Relaxed structures: R-3 SbI3(0001) on P-3m1 CaCd2Sb2(0001)

3 cells of SbI3(0001) on 7 of CaCd2Sb2(0001), with [01-10] along [5-4-10]; the film is strained by −4.1% and −4.1% in the plane and +2.7% along its normal. The learned potential PET-MAD placed the film on the substrate, for up to three pairs of terminations. DFT then relaxed up to 6 Å on each side of the interface, with the rest of the substrate held and the rest of the film rigid, and the same atoms of each slab alone.

The interface (21 Ca, 42 Cd, 54 I and 60 Sb atoms), relaxed in r2SCAN+rVV10:
177
Lattice="-2.3329 12.122 0 -9.3315 -8.0813 0 0 0 56" pbc="T T F"
Cd -9.334 -2.693 7.546
Cd -4.668 -2.693 7.546
Cd -7.001 1.348 7.546
Cd -2.335 1.348 7.546
Cd -9.334 5.389 7.546
Cd -4.668 5.389 7.546
Cd -2.335 9.429 7.546
Sb -9.334 -5.384 8.089
Sb -7.001 -1.343 8.089
Sb -2.335 -1.343 8.089
Sb -9.334 2.697 8.089
Sb -4.668 2.697 8.089
Sb -7.001 6.738 8.089
Sb -2.335 6.738 8.089
Ca -6.998 -4.04 10.054
Ca -9.331 0 10.054
Ca -4.665 0 10.054
Ca 0.001 0 10.054
Ca -6.998 4.041 10.054
Ca -2.332 4.041 10.054
Ca -4.665 8.082 10.054
Sb -9.332 -2.694 11.824
Sb -4.666 -2.694 11.824
Sb -6.999 1.347 11.824
Sb -2.333 1.347 11.824
Sb -9.332 5.388 11.824
Sb -4.666 5.388 11.824
Sb -2.333 9.428 11.824
Cd -9.332 -5.388 12.838
Cd -6.999 -1.347 12.838
Cd -2.333 -1.347 12.838
Cd -9.332 2.694 12.838
Cd -4.666 2.694 12.838
Cd -6.999 6.734 12.838
Cd -2.333 6.734 12.838
Cd -9.332 -2.694 14.802
Cd -4.666 -2.694 14.802
Cd -6.999 1.347 14.802
Cd -2.333 1.347 14.802
Cd -9.332 5.388 14.802
Cd -4.666 5.388 14.802
Cd -2.333 9.428 14.802
Sb -9.332 -5.388 15.817
Sb -6.999 -1.347 15.817
Sb -2.333 -1.347 15.817
Sb -9.332 2.694 15.817
Sb -4.666 2.694 15.817
Sb -6.999 6.734 15.817
Sb -2.333 6.734 15.817
Ca -6.999 -4.041 17.61
Ca -9.332 0 17.61
Ca -4.666 0 17.61
Ca 0 0 17.61
Ca -6.999 4.041 17.61
Ca -2.333 4.041 17.61
Ca -4.666 8.081 17.61
Sb -9.332 -2.694 19.403
Sb -4.666 -2.694 19.403
Sb -6.999 1.347 19.403
Sb -2.333 1.347 19.403
Sb -9.332 5.388 19.403
Sb -4.666 5.388 19.403
Sb -2.333 9.428 19.403
Cd -9.332 -5.388 20.417
Cd -6.999 -1.347 20.417
Cd -2.333 -1.347 20.417
Cd -9.332 2.694 20.417
Cd -4.666 2.694 20.417
Cd -6.999 6.734 20.417
Cd -2.333 6.734 20.417
Cd -9.332 -2.694 22.381
Cd -4.666 -2.694 22.381
Cd -6.999 1.347 22.381
Cd -2.333 1.347 22.381
Cd -9.332 5.388 22.381
Cd -4.666 5.388 22.381
Cd -2.333 9.428 22.381
Sb -9.332 -5.386 23.379
Sb -2.334 -1.351 23.379
Sb -6.998 -1.344 23.38
Sb -9.332 2.691 23.378
Sb -4.661 2.692 23.38
Sb -6.994 6.735 23.378
Sb -2.333 6.734 23.399
Ca -6.995 4.039 25.147
Ca -6.994 -4.04 25.151
Ca -9.321 0.009 25.171
Ca -4.66 -0.002 25.167
Ca -0.004 -0.004 25.153
Ca -2.334 4.022 25.175
Ca -4.68 8.086 25.178
Sb -4.688 -2.697 27.027
Sb -2.311 1.322 27.039
Sb -6.991 1.373 27.04
Sb -9.325 5.384 26.994
Sb -9.305 -2.695 27.071
Sb -4.688 5.357 27.09
Sb -2.353 9.45 27.084
Cd -2.334 6.731 27.631
Cd -9.316 -5.406 27.725
Cd -6.987 -1.315 27.737
Cd -9.325 2.707 27.722
Cd -7.016 6.735 27.748
Cd -2.373 -1.357 27.779
Cd -4.635 2.659 27.759
I -9.085 -7.036 30.721
I -5.851 -4.431 30.689
I -7.529 3.625 30.694
I -10.535 0.924 30.804
I -4.327 6.391 30.833
I -9.834 -3.075 30.887
I -6.677 -0.527 30.93
I -2.641 -1.636 30.953
I -3.728 2.413 30.974
Sb -9.022 5.459 32.508
Sb -8.275 1.389 32.686
Sb -1.261 2.792 32.747
Sb -2.023 6.801 32.734
Sb -5.87 8.159 32.71
Sb -4.371 0.092 32.807
I -9.858 3.212 34.421
I -6.679 5.854 34.414
I -8.219 -4.838 34.458
I -5.176 -2.204 34.566
I -8.992 -0.814 34.565
I -2.008 0.504 34.599
I -5.915 1.9 34.588
I -2.822 4.568 34.584
I -3.608 8.635 34.567
I -9.051 -7.094 37.939
I -5.896 -4.413 37.943
I -9.811 -3.097 37.935
I -2.813 -1.75 37.935
I -6.718 -0.359 37.939
I -10.561 0.974 37.943
I -3.563 2.321 37.943
I -7.478 3.637 37.935
I -4.385 6.375 37.939
Sb -7.476 -2.622 39.734
Sb -5.144 4.112 39.734
Sb -2.811 10.846 39.734
Sb -4.363 0.068 39.806
Sb -9.028 5.455 39.806
Sb -2.03 6.802 39.806
I -8.273 -4.876 41.603
I -5.124 -2.194 41.601
I -9.021 -0.804 41.608
I -2.023 0.542 41.608
I -5.94 1.859 41.603
I -9.79 3.193 41.601
I -2.791 4.54 41.601
I -6.689 5.93 41.608
I -3.607 8.593 41.603
I -8.988 -7.102 44.961
I -5.919 -4.458 44.966
I -9.841 -3.056 44.957
I -2.842 -1.709 44.957
I -6.655 -0.367 44.961
I -10.584 0.929 44.966
I -3.586 2.276 44.966
I -7.508 3.679 44.957
I -4.322 6.367 44.961
Sb -7.477 -2.623 46.794
Sb -8.248 1.415 46.767
Sb -1.249 2.762 46.767
Sb -5.144 4.111 46.794
Sb -5.915 8.149 46.767
Sb -2.811 10.846 46.794
I -8.215 -4.895 48.599
I -5.134 -2.132 48.601
I -9.064 -0.845 48.604
I -2.065 0.502 48.604
I -5.882 1.84 48.599
I -9.8 3.255 48.601
I -2.801 4.602 48.601
I -6.731 5.889 48.604
I -3.55 8.574 48.599

The strained slab of R-3 SbI3(0001) alone (54 I and 18 Sb atoms), relaxed in r2SCAN+rVV10:
72
Lattice="-2.3329 12.122 0 -9.3315 -8.0813 0 0 0 30.72" pbc="T T F"
I -9.028 -7.152 6.532
I -5.936 -4.387 6.529
I -9.754 -3.057 6.533
I -2.755 -1.712 6.532
I -6.696 -0.418 6.53
I -10.605 0.998 6.527
I -3.604 2.346 6.528
I -7.423 3.675 6.533
I -4.364 6.319 6.529
Sb -4.353 0.077 8.33
Sb -9.018 5.466 8.331
Sb -2.022 6.812 8.331
Sb -8.242 1.418 8.365
Sb -1.241 2.767 8.365
Sb -5.906 8.155 8.366
I -8.232 -4.826 10.17
I -5.165 -2.183 10.167
I -8.994 -0.851 10.17
I -1.995 0.498 10.168
I -5.903 1.908 10.168
I -9.831 3.203 10.165
I -2.833 4.55 10.166
I -6.656 5.883 10.167
I -3.566 8.642 10.173
I -9.041 -7.092 13.528
I -5.886 -4.411 13.531
I -9.802 -3.095 13.524
I -2.803 -1.748 13.524
I -6.708 -0.357 13.528
I -10.552 0.977 13.531
I -3.553 2.323 13.531
I -7.469 3.64 13.524
I -4.375 6.377 13.528
Sb -7.467 -2.62 15.323
Sb -5.134 4.114 15.323
Sb -2.801 10.849 15.323
Sb -4.353 0.07 15.395
Sb -9.019 5.458 15.395
Sb -2.02 6.804 15.395
I -8.264 -4.874 17.192
I -5.115 -2.192 17.19
I -9.012 -0.802 17.196
I -2.013 0.545 17.196
I -5.931 1.861 17.192
I -9.781 3.196 17.19
I -2.782 4.542 17.19
I -6.679 5.932 17.196
I -3.598 8.595 17.192
I -9.831 -3.053 20.546
I -2.832 -1.706 20.546
I -7.498 3.681 20.546
I -8.979 -7.099 20.55
I -5.909 -4.456 20.555
I -6.646 -0.365 20.55
I -10.575 0.931 20.555
I -3.576 2.278 20.555
I -4.313 6.37 20.55
Sb -7.467 -2.621 22.383
Sb -8.238 1.417 22.355
Sb -1.24 2.764 22.355
Sb -5.134 4.114 22.383
Sb -5.905 8.152 22.355
Sb -2.801 10.848 22.383
I -8.206 -4.893 24.187
I -5.124 -2.13 24.189
I -9.055 -0.843 24.193
I -2.056 0.504 24.193
I -5.873 1.842 24.187
I -9.79 3.258 24.189
I -2.791 4.605 24.189
I -6.722 5.892 24.193
I -3.54 8.576 24.187
